Relaxed surfaces of Ga4GeC4 (P63mc)

Miller indices refer to the conventional cell with roughly a = 3.3 Å, c = 22.2 Å. A slab's termination, or an adsorbate's site, needn't be the most stable one. Unless it was free, the lattice is the bulk crystal's, which may come from another functional.

A (10-10) slab (48 C, 48 Ga and 12 Ge atoms), relaxed in r2SCAN+rVV10 with the first 36 atoms held:
108
Lattice="3.3306 0 0 0 22.8669 0 0 0 30.2847" pbc="T T F"
Ga 0 8.993 12.739
C 0 10.97 12.739
Ga 0 13.408 12.739
C 0 16.408 12.739
Ga 0 18.383 12.739
C 1.665 2.334 13.7
Ge 1.665 4.331 13.7
C 1.665 7.965 13.7
Ga 1.665 11.307 13.7
C 1.665 13.768 13.7
Ge 1.665 15.765 13.7
C 1.665 19.399 13.7
Ga 1.665 22.741 13.7
Ga 0 1.974 14.662
C 0 4.975 14.662
Ga 0 6.949 14.662
Ga 0 20.427 14.662
C 0 22.403 14.662
Ga 1.665 8.993 15.623
C 1.665 10.97 15.623
Ga 1.665 13.408 15.623
C 1.665 16.408 15.623
Ga 1.665 18.383 15.623
C 0 2.334 16.585
Ge 0 4.331 16.585
C 0 7.965 16.585
Ga 0 11.307 16.585
C 0 13.768 16.585
Ge 0 15.765 16.585
C 0 19.399 16.585
Ga 0 22.741 16.585
Ga 1.665 1.974 17.546
C 1.665 4.975 17.546
Ga 1.665 6.949 17.546
Ga 1.665 20.427 17.546
C 1.665 22.403 17.546
C 0 10.975 6.962
Ga 0 13.03 7.001
Ga 0 9.032 7.127
C 0 16.468 7.225
Ga 0 18.339 7.317
C 1.665 13.743 7.731
Ge 1.665 15.76 7.89
Ga 1.665 0.296 7.964
C 1.665 2.342 7.971
Ge 1.665 4.278 7.999
Ga 1.665 11.113 7.974
C 1.665 8.111 8.051
C 1.665 19.351 8.096
C 0 22.459 8.659
Ga 0 6.982 8.837
Ga 0 20.465 8.754
C 0 4.979 8.888
Ga 0 2.16 8.962
Ga 1.665 13.383 9.747
Ga 1.665 9.035 9.925
C 1.665 11.012 9.916
C 1.665 16.337 9.931
Ga 1.665 18.327 9.879
Ga 0 22.689 10.704
C 0 7.961 10.837
Ga 0 11.391 10.842
C 0 13.728 10.762
Ge 0 15.738 10.832
C 0 2.383 10.878
Ge 0 4.356 10.879
C 0 19.431 10.857
Ga 1.665 20.399 11.74
C 1.665 22.429 11.699
Ga 1.665 1.921 11.791
C 1.665 5.006 11.79
Ga 1.665 6.981 11.784
Ga 0 8.966 18.545
Ga 0 13.354 18.494
C 0 16.44 18.494
Ga 0 18.415 18.501
C 0 10.996 18.586
C 1.665 7.998 19.427
C 1.665 13.817 19.407
Ge 1.665 15.79 19.405
C 1.665 19.394 19.448
Ga 1.665 22.824 19.443
C 1.665 2.294 19.523
Ge 1.665 4.305 19.453
Ga 1.665 11.255 19.581
C 0 4.903 20.354
Ga 0 6.893 20.406
Ga 0 20.468 20.36
C 0 22.446 20.368
Ga 0 1.95 20.538
Ga 1.665 13.594 21.323
C 1.665 16.413 21.396
Ga 1.665 18.416 21.448
Ga 1.665 9.032 21.53
C 1.665 11.026 21.626
C 0 7.918 22.189
C 0 19.544 22.234
Ga 0 11.73 22.321
C 0 13.776 22.313
Ge 0 15.711 22.286
Ga 0 22.546 22.31
Ge 0 4.327 22.395
C 0 2.309 22.554
Ga 1.665 6.905 22.968
C 1.665 5.034 23.06
Ga 1.665 20.465 23.158
Ga 1.665 1.596 23.284
C 1.665 22.408 23.323
